Relaxed structures: I23 Bi12GeO20(100) on P63mc BeO(11-20)

1 cell of Bi12GeO20(100) on 5 of BeO(11-20), with [010] along [1-10-2]; the film is strained by +3.0% and −3.5% in the plane and +0.4% along its normal. The learned potential PET-MAD placed the film on the substrate, for up to three pairs of terminations. DFT then relaxed up to 6 Å on each side of the interface, with the rest of the substrate held and the rest of the film rigid, and the same atoms of each slab alone.

The strained slab of I23 Bi12GeO20(100) alone (48 Bi, 4 Ge and 80 O atoms), relaxed in r2SCAN+rVV10:
132
Lattice="-8.7324 4.657 0 -4.3662 -9.3139 0 0 0 33.6" pbc="T T F"
O -3.428 -6.393 6.938
O -2.228 -3.41 6.931
Bi -4.35 -4.272 7.387
Bi -10.036 -0.875 7.393
Bi -8.248 -4.047 7.475
Bi -6.133 -1.099 7.474
O -10.342 -4.205 7.836
O -4.036 -0.933 7.837
O -1.659 0.639 7.904
O -8.366 3.555 7.922
O -6.029 -3.067 8.182
O -8.347 -2.074 8.174
Bi -4.152 -7.706 8.437
Bi -1.512 -2.096 8.43
O -5.326 -5.801 8.672
O -9.058 0.666 8.67
Bi -3.477 0.94 8.788
Bi -6.545 3.238 8.788
O -8.18 -4.995 9.31
O -6.199 -0.145 9.305
O -3.492 -3.681 9.415
O -10.88 -1.458 9.422
Bi -6.281 -5.143 10.487
Ge -2.822 -4.896 10.521
O -11.056 -4.821 10.54
O -3.318 -0.317 10.537
Bi -8.096 0.007 10.485
O -6.601 -7.179 10.745
Bi -9.474 -3.434 10.748
Bi -4.901 -1.704 10.748
O -7.771 2.042 10.746
O -4.073 -5.515 11.581
O -10.303 0.381 11.58
O -8.451 -4.872 11.991
O -5.928 -0.268 11.988
Bi -4.099 -7.96 12.383
Bi -1.544 -1.834 12.383
Bi -3.432 1.411 12.449
Bi -6.571 2.767 12.449
O -10.674 -2.982 12.578
O -3.7 -2.151 12.579
O -6.084 -3.323 13.1
O -8.291 -1.82 13.107
O -1.866 0.239 13.158
O -8.138 3.938 13.155
O -6.82 -6.328 13.681
O -7.551 1.19 13.681
Bi -7.846 -4.344 13.899
Bi -4.237 -3.875 13.865
Bi -10.138 -1.262 13.866
Bi -6.528 -0.793 13.898
O -3.975 -7.188 14.325
O -1.667 -2.606 14.323
O -9.807 -5.858 14.649
O -4.568 0.719 14.647
O -9.903 -2.698 15.538
O -4.472 -2.435 15.536
Bi -5.842 -7.031 15.559
Bi -8.53 1.893 15.556
Ge -5.003 2.087 15.686
O -5.594 -4.96 15.786
Bi -11.44 -4.096 15.814
Bi -2.932 -1.041 15.815
O -8.771 -0.178 15.79
O -8.026 -6.764 16.734
O -6.346 1.626 16.735
O -3.765 -7.256 17.033
O -1.883 -2.539 17.035
Bi -8.094 -4.163 17.461
Bi -4.388 -4.218 17.527
Bi -6.282 -0.975 17.461
Bi -9.981 -0.917 17.527
O -10.249 -4.48 17.657
O -4.125 -0.653 17.656
O -5.955 -3.048 18.233
O -8.415 -2.089 18.236
O -1.742 0.508 18.185
O -8.267 3.663 18.178
O -5.368 -5.796 18.759
O -9.004 0.658 18.759
Bi -3.589 1.067 18.944
Bi -6.42 3.11 18.943
Bi -4.345 -7.778 18.976
Bi -1.296 -2.015 18.977
O -8.217 -4.934 19.401
O -6.158 -0.203 19.403
O -3.258 -3.53 19.727
O -11.117 -1.609 19.725
Bi -6.347 -5.093 20.634
O -11.021 -4.764 20.614
O -3.354 -0.369 20.616
Bi -8.025 -0.046 20.637
Ge -2.82 -4.898 20.764
O -6.588 -7.163 20.868
Bi -9.482 -3.369 20.893
Bi -4.891 -1.768 20.892
O -7.777 2.025 20.864
O -4.15 -5.466 21.797
O -10.219 0.328 21.793
O -8.438 -4.846 22.158
O -5.939 -0.293 22.158
Bi -4.114 -7.758 22.504
O -10.786 -2.746 22.52
O -3.588 -2.386 22.522
Bi -1.528 -2.035 22.506
Bi -3.466 1.41 22.587
Bi -6.535 2.764 22.584
O -6.064 -3.213 23.264
O -8.313 -1.926 23.273
O -12.221 -5.121 23.458
O -2.149 -0.02 23.464
O -6.758 -6.447 23.838
O -7.609 1.306 23.838
Bi -7.835 -4.232 24.123
Bi -6.54 -0.904 24.123
Bi -4.276 -3.84 24.178
Bi -10.102 -1.302 24.185
O -3.977 -7.311 24.57
O -1.66 -2.487 24.572
O -9.956 -5.917 24.763
O -4.417 0.776 24.765
O -9.929 -3.134 25.265
O -4.446 -2.009 25.259
Bi -11.537 -4.388 25.426
Bi -2.838 -0.755 25.429
O -5.737 -4.665 25.693
O -8.642 -0.471 25.698
Bi -5.982 -6.677 25.828
Bi -8.392 1.54 25.825
Ge -5.003 2.087 25.833
O -7.996 -6.612 26.684
O -6.378 1.474 26.681

The interface (120 Be, 48 Bi, 4 Ge and 200 O atoms), relaxed in r2SCAN+rVV10:
372
Lattice="-8.7324 4.657 0 -4.3662 -9.3139 0 0 0 50.4" pbc="T T F"
O -8.159 -5.41 7.154
O -3.793 -5.41 7.154
O -10.342 -3.901 7.154
O -5.976 -3.901 7.154
O -8.159 -0.753 7.154
O -3.793 -0.753 7.154
O -10.342 0.756 7.154
O -5.976 0.756 7.154
O -1.61 0.756 7.154
O -8.159 3.904 7.154
Be -4.474 -8.704 7.335
Be -11.024 -5.262 7.335
Be -6.658 -5.262 7.335
Be -8.84 -4.047 7.335
Be -4.474 -4.047 7.335
Be -11.024 -0.605 7.335
Be -6.658 -0.605 7.335
Be -2.291 -0.605 7.335
Be -8.84 0.61 7.335
Be -4.474 0.61 7.335
O -3.828 -7.763 8.45
Be -6.546 -7.744 8.418
Be -8.73 -6.224 8.417
O -6.012 -6.205 8.449
Be -4.364 -6.224 8.417
Be -10.913 -3.087 8.418
O -8.194 -3.106 8.45
Be -6.546 -3.087 8.418
O -3.828 -3.106 8.45
Be -2.18 -3.087 8.418
Be -8.73 -1.567 8.417
Be -4.364 -1.567 8.417
O -10.378 -1.548 8.449
O -6.012 -1.548 8.449
O -1.646 -1.548 8.449
O -8.194 1.551 8.45
Be -6.546 1.57 8.418
O -3.828 1.551 8.45
Be -8.73 3.09 8.417
O -6.012 3.108 8.449
Be -4.371 -8.542 9.823
Be -10.92 -5.428 9.823
O -8.2 -5.437 9.807
Be -6.554 -5.428 9.823
O -3.833 -5.437 9.807
O -10.383 -3.876 9.807
Be -8.737 -3.885 9.823
O -6.017 -3.876 9.807
Be -4.371 -3.885 9.823
Be -10.92 -0.771 9.823
O -8.2 -0.78 9.807
Be -6.554 -0.771 9.823
O -3.834 -0.78 9.807
Be -2.188 -0.771 9.823
O -10.383 0.781 9.807
Be -8.737 0.772 9.823
O -6.017 0.781 9.807
Be -4.371 0.772 9.823
O -1.651 0.781 9.807
O -8.2 3.877 9.807
Be -6.55 -7.762 11.145
O -3.833 -7.762 11.145
Be -8.733 -6.209 11.145
O -6.017 -6.209 11.145
Be -4.366 -6.209 11.145
Be -10.916 -3.105 11.145
O -8.2 -3.105 11.145
Be -6.549 -3.105 11.145
O -3.833 -3.105 11.145
Be -2.183 -3.105 11.145
O -10.383 -1.552 11.145
Be -8.733 -1.552 11.145
O -6.017 -1.552 11.145
Be -4.366 -1.552 11.145
O -1.65 -1.552 11.145
O -8.2 1.552 11.145
Be -6.55 1.552 11.145
O -3.833 1.552 11.145
Be -8.733 3.105 11.145
O -6.016 3.105 11.145
Be -4.366 -8.538 12.489
Be -10.916 -5.433 12.489
O -8.2 -5.433 12.489
Be -6.55 -5.433 12.489
O -3.833 -5.433 12.489
O -10.383 -3.881 12.489
Be -8.733 -3.881 12.489
O -6.016 -3.881 12.489
Be -4.366 -3.881 12.489
Be -10.916 -0.776 12.489
O -8.2 -0.776 12.489
Be -6.55 -0.776 12.489
O -3.833 -0.776 12.489
Be -2.183 -0.776 12.489
O -10.383 0.776 12.489
Be -8.733 0.776 12.489
O -6.017 0.776 12.489
Be -4.366 0.776 12.489
O -1.65 0.776 12.489
O -8.2 3.881 12.489
Be -6.55 -7.762 13.833
O -3.833 -7.762 13.833
Be -8.733 -6.209 13.833
O -6.017 -6.209 13.833
Be -4.366 -6.209 13.833
Be -10.916 -3.105 13.833
O -8.2 -3.105 13.833
Be -6.549 -3.105 13.833
O -3.833 -3.105 13.833
Be -2.183 -3.105 13.833
O -10.383 -1.552 13.833
Be -8.733 -1.552 13.833
O -6.017 -1.552 13.833
Be -4.366 -1.552 13.833
O -1.65 -1.552 13.833
O -8.2 1.552 13.833
Be -6.55 1.552 13.833
O -3.833 1.552 13.833
Be -8.733 3.105 13.833
O -6.016 3.105 13.833
Be -4.366 -8.538 15.178
Be -10.916 -5.433 15.178
O -8.2 -5.433 15.178
Be -6.55 -5.433 15.178
O -3.833 -5.433 15.178
O -10.383 -3.881 15.178
Be -8.733 -3.881 15.178
O -6.016 -3.881 15.178
Be -4.366 -3.881 15.178
Be -10.916 -0.776 15.178
O -8.2 -0.776 15.178
Be -6.55 -0.776 15.178
O -3.833 -0.776 15.178
Be -2.183 -0.776 15.178
O -10.383 0.776 15.178
Be -8.733 0.776 15.178
O -6.017 0.776 15.178
Be -4.366 0.776 15.178
O -1.65 0.776 15.178
O -8.2 3.881 15.178
Be -6.55 -7.762 16.522
O -3.833 -7.762 16.522
Be -8.733 -6.209 16.522
O -6.017 -6.209 16.522
Be -4.366 -6.209 16.522
Be -10.916 -3.105 16.522
O -8.2 -3.105 16.522
Be -6.549 -3.105 16.522
O -3.833 -3.105 16.522
Be -2.183 -3.105 16.522
O -10.383 -1.552 16.522
Be -8.733 -1.552 16.522
O -6.017 -1.552 16.522
Be -4.366 -1.552 16.522
O -1.65 -1.552 16.522
O -8.2 1.552 16.522
Be -6.55 1.552 16.522
O -3.833 1.552 16.522
Be -8.733 3.105 16.522
O -6.016 3.105 16.522
Be -4.367 -8.535 17.872
Be -10.914 -5.437 17.868
O -8.2 -5.434 17.86
Be -6.551 -5.432 17.863
O -3.832 -5.433 17.868
O -10.386 -3.882 17.866
Be -8.735 -3.882 17.864
O -6.015 -3.882 17.859
Be -4.368 -3.878 17.869
Be -10.916 -0.779 17.869
O -8.198 -0.776 17.863
Be -6.544 -0.775 17.873
O -3.835 -0.778 17.874
Be -2.192 -0.776 17.868
O -10.379 0.773 17.855
Be -8.725 0.775 17.867
O -6.017 0.778 17.872
Be -4.37 0.772 17.875
O -1.649 0.774 17.865
O -8.199 3.884 17.86
Be -6.554 -7.756 19.185
O -3.839 -7.764 19.219
Be -8.737 -6.218 19.188
O -6.018 -6.205 19.195
Be -4.37 -6.209 19.203
Be -10.922 -3.102 19.199
O -8.205 -3.113 19.194
Be -6.552 -3.1 19.187
O -3.831 -3.112 19.208
Be -2.188 -3.105 19.164
O -10.386 -1.55 19.211
Be -8.733 -1.56 19.188
O -6.019 -1.552 19.206
Be -4.371 -1.551 19.239
O -1.655 -1.547 19.207
O -8.199 1.55 19.205
Be -6.544 1.547 19.233
O -3.833 1.546 19.213
Be -8.736 3.103 19.176
O -6.018 3.108 19.207
O -6.013 -3.885 20.549
O -10.37 0.772 20.535
Be -4.362 -8.539 20.615
Be -10.92 -5.428 20.586
O -8.205 -5.44 20.552
Be -6.548 -5.411 20.583
O -3.827 -5.442 20.583
O -10.397 -3.871 20.572
Be -8.742 -3.907 20.587
Be -4.374 -3.892 20.598
Be -10.913 -0.767 20.604
O -8.205 -0.789 20.565
Be -6.538 -0.778 20.608
O -3.836 -0.778 20.601
Be -2.209 -0.739 20.598
Be -4.374 0.749 20.619
Be -8.708 0.752 20.586
O -6.011 0.767 20.589
O -1.649 0.786 20.578
O -8.202 3.888 20.554
Be -6.672 -7.551 21.649
Be -2.295 -2.913 21.566
Be -8.839 2.906 21.605
Be -8.854 -6.344 21.69
Be -4.478 -6.347 21.742
Be -11.009 -2.953 21.736
Be -6.676 -2.967 21.671
Be -8.841 -1.754 21.674
O -5.986 -6.217 21.831
O -8.176 -3.113 21.829
O -3.776 -3.096 21.844
O -3.798 -7.741 21.917
O -10.344 -1.564 21.894
O -6.037 -1.607 21.863
O -1.599 -1.578 21.851
O -8.179 1.566 21.857
Be -6.57 1.581 21.928
O -3.795 1.603 21.883
O -6.003 3.109 21.853
Be -4.462 -1.621 21.965
O -6.158 1.139 23.438
O -4.098 -1.102 23.456
O -4.679 -4.608 24.312
O -9.88 -4.507 24.264
Ge -5.108 0.049 24.28
Bi -6.996 3.435 24.312
Bi -3.173 -3.252 24.398
Bi -8.37 0.029 24.597
Bi -1.821 0.149 24.581
O -6.048 -7.127 24.814
O -8.505 -2.022 24.772
O -6.321 -0.564 25.422
O -3.88 0.72 25.36
O -12.713 -4.518 25.503
O -10.582 -0.012 25.547
Bi -4.51 -6.176 25.894
Bi -10.042 -2.96 25.86
Bi -8.101 -6.089 25.958
Bi -6.455 -3.065 25.971
O -6.11 2.856 26.188
O -4.09 -2.71 26.267
O -1.899 -1.008 26.478
O -8.31 1.196 26.499
O -6.092 -5.152 26.849
O -8.476 -4.005 26.822
O -5.283 -7.76 27.502
O -9.254 -1.402 27.493
Bi -3.777 -0.983 27.525
Bi -6.419 1.154 27.504
Bi -8.719 4.346 27.54
Bi -10.19 0.457 27.57
O -8.325 -6.94 27.898
O -6.241 -2.223 27.918
O -3.3 -5.477 28.337
O -11.259 -3.687 28.337
Bi -6.441 -7.104 29.183
O -3.448 -2.38 29.165
Bi -8.119 -2.057 29.186
O -6.749 2.539 29.163
Ge -11.646 -2.252 29.312
Bi -9.575 -5.38 29.442
Bi -4.985 -3.779 29.441
O -7.871 0.014 29.412
O -2.316 0.139 29.417
O -4.256 -7.37 30.361
O -10.303 -1.79 30.361
O -8.526 -6.879 30.662
O -6.042 -2.282 30.66
Bi -10.37 0.812 31.087
Bi -8.559 4 31.088
Bi -3.526 -0.6 31.154
Bi -6.665 0.756 31.154
O -10.768 -4.993 31.283
O -3.794 -4.162 31.283
O -6.178 -5.334 31.805
O -8.385 -3.831 31.812
O -1.96 -1.772 31.862
O -8.232 1.927 31.859
O -7.645 -0.821 32.386
O -2.548 0.975 32.386
Bi -7.94 -6.355 32.603
Bi -4.331 -5.886 32.57
Bi -10.232 -3.273 32.57
Bi -6.622 -2.804 32.603
O -12.801 -4.542 33.03
O -10.494 0.04 33.027
O -4.662 -1.292 33.352
O -5.535 1.444 33.353
O -9.997 -4.709 34.243
O -4.566 -4.446 34.241
Bi -8.624 -0.118 34.261
Bi -1.57 0.272 34.264
Ge -5.096 0.076 34.39
O -5.688 -6.971 34.49
Bi -3.026 -3.052 34.52
O -8.865 -2.189 34.495
Bi -7.168 3.207 34.519
O -6.44 -0.385 35.439
O -3.754 0.539 35.439
O -12.591 -4.61 35.738
O -10.709 0.107 35.74
Bi -8.187 -6.174 36.165
Bi -4.482 -6.229 36.232
Bi -6.376 -2.986 36.166
Bi -10.075 -2.928 36.232
O -4.219 -2.664 36.361
O -5.977 2.823 36.361
O -6.049 -5.059 36.937
O -8.509 -4.1 36.94
O -1.835 -1.503 36.89
O -8.361 1.652 36.883
O -5.462 -7.807 37.464
O -9.097 -1.353 37.464
Bi -3.682 -0.944 37.648
Bi -6.514 1.099 37.648
Bi -10.123 0.631 37.681
Bi -8.805 4.181 37.681
O -8.283 -7.008 38.072
O -6.271 -2.15 38.072
O -3.337 -5.556 38.468
O -11.234 -3.596 38.471
Bi -6.512 -7.102 39.323
O -3.431 -2.384 39.288
Bi -8.048 -2.059 39.324
O -6.773 2.547 39.281
Bi -9.661 -5.332 39.53
Bi -4.91 -3.821 39.536
Ge -11.639 -2.242 39.51
O -7.849 0.033 39.574
O -2.34 0.12 39.573
O -10.298 -1.899 40.614
O -4.222 -7.23 40.651
O -8.533 -6.787 40.757
O -6.045 -2.37 40.756
O -10.728 -4.798 41.318
O -3.838 -4.327 41.331
Bi -3.373 -0.517 41.356
Bi -6.818 0.679 41.355
Bi -10.409 0.721 41.69
Bi -8.52 4.121 41.709
O -6.227 -5.255 42.195
O -2.062 -1.838 42.214
O -8.14 2 42.199
O -8.339 -3.904 42.306
O -2.409 1.114 42.345
O -7.771 -0.956 42.356
Bi -4.279 -6.058 42.619
Bi -10.286 -3.062 42.613
Bi -7.899 -6.407 42.692
Bi -6.646 -2.739 42.704
O -12.255 -4.011 43.287
O -11.023 -0.478 43.264

The strained slab of I23 Bi12GeO20(100) alone (48 Bi, 4 Ge and 80 O atoms), relaxed in r2SCAN+rVV10:
132
Lattice="-8.7324 4.657 0 -4.3662 -9.3139 0 0 0 33.6" pbc="T T F"
O -4.57 -1.365 6.916
O -5.659 1.48 6.915
Bi -3.396 -3.092 7.7
Ge -5.11 0.06 7.744
Bi -6.821 3.217 7.701
O -9.737 -4.681 7.78
O -4.845 -4.51 7.782
Bi -8.509 0.031 8.064
Bi -1.703 0.092 8.064
O -5.974 -7.185 8.174
O -8.606 -2.006 8.172
O -3.778 0.514 8.846
O -12.695 -4.616 8.921
O -6.437 -0.393 8.854
O -10.616 0.083 8.921
Bi -4.521 -6.141 9.302
Bi -10.06 -3.048 9.3
Bi -8.126 -6.13 9.396
Bi -6.456 -3.06 9.397
O -4.098 -2.669 9.666
O -6.115 2.795 9.665
O -1.849 -1.062 9.958
O -8.365 1.189 9.958
O -8.479 -4.057 10.249
O -6.101 -5.133 10.251
O -5.279 -7.765 10.904
O -9.299 -1.423 10.903
Bi -3.742 -0.949 10.953
Bi -10.258 0.451 10.972
Bi -6.473 1.076 10.954
Bi -8.688 4.33 10.974
O -8.328 -6.964 11.354
O -6.252 -2.227 11.355
O -3.342 -5.506 11.755
O -11.237 -3.683 11.755
Bi -6.45 -7.117 12.61
O -3.457 -2.394 12.592
Bi -8.129 -2.07 12.613
O -6.759 2.526 12.59
Ge -11.655 -2.266 12.739
O -7.88 0.001 12.839
O -2.325 0.126 12.844
Bi -9.585 -5.394 12.869
Bi -4.994 -3.792 12.868
O -4.266 -7.384 13.788
O -10.313 -1.803 13.788
O -8.535 -6.893 14.088
O -6.051 -2.295 14.087
Bi -10.38 0.798 14.514
Bi -8.569 3.986 14.515
Bi -3.535 -0.613 14.581
Bi -6.674 0.743 14.581
O -10.777 -5.006 14.71
O -3.803 -4.176 14.71
O -6.187 -5.347 15.232
O -8.394 -3.845 15.239
O -1.969 -1.785 15.289
O -8.241 1.913 15.286
O -7.654 -0.835 15.813
O -2.558 0.962 15.813
Bi -7.949 -6.368 16.03
Bi -4.341 -5.9 15.997
Bi -10.241 -3.286 15.997
Bi -6.631 -2.818 16.03
O -12.811 -4.556 16.456
O -10.503 0.026 16.454
O -4.671 -1.306 16.779
O -5.545 1.431 16.78
O -10.007 -4.722 17.67
O -4.575 -4.46 17.668
Bi -8.633 -0.132 17.688
Bi -1.579 0.258 17.691
Ge -5.106 0.063 17.817
O -5.697 -6.985 17.917
Bi -3.036 -3.065 17.947
O -8.874 -2.203 17.922
Bi -7.177 3.193 17.946
O -6.449 -0.398 18.866
O -3.763 0.525 18.866
O -12.601 -4.624 19.165
O -10.718 0.093 19.166
Bi -8.197 -6.187 19.592
Bi -6.386 -2.999 19.593
Bi -4.491 -6.243 19.659
Bi -10.084 -2.942 19.659
O -4.228 -2.678 19.788
O -5.986 2.81 19.788
O -1.845 -1.516 20.317
O -8.37 1.638 20.31
O -6.058 -5.072 20.364
O -8.518 -4.114 20.367
O -5.471 -7.821 20.891
O -9.107 -1.367 20.891
Bi -3.692 -0.958 21.075
Bi -10.132 0.617 21.108
Bi -6.524 1.086 21.075
Bi -8.814 4.168 21.108
O -8.293 -7.022 21.499
O -6.28 -2.163 21.499
O -3.346 -5.57 21.894
O -11.244 -3.61 21.898
O -3.441 -2.397 22.715
O -6.783 2.533 22.707
Bi -6.522 -7.116 22.75
Bi -8.058 -2.073 22.751
Ge -11.648 -2.255 22.937
Bi -9.671 -5.345 22.957
Bi -4.92 -3.835 22.963
O -7.859 0.02 23
O -2.349 0.106 23
O -10.307 -1.913 24.041
O -4.231 -7.244 24.078
O -8.543 -6.8 24.184
O -6.055 -2.384 24.183
O -10.738 -4.812 24.745
O -3.847 -4.34 24.758
Bi -3.383 -0.53 24.783
Bi -6.827 0.665 24.782
Bi -10.418 0.707 25.116
Bi -8.529 4.107 25.136
O -6.237 -5.269 25.622
O -2.071 -1.852 25.641
O -8.149 1.986 25.626
O -8.348 -3.918 25.733
O -7.78 -0.97 25.783
O -2.419 1.1 25.772
Bi -4.288 -6.071 26.046
Bi -10.295 -3.075 26.04
Bi -7.909 -6.421 26.119
Bi -6.655 -2.753 26.131
O -12.264 -4.025 26.714
O -11.033 -0.492 26.691
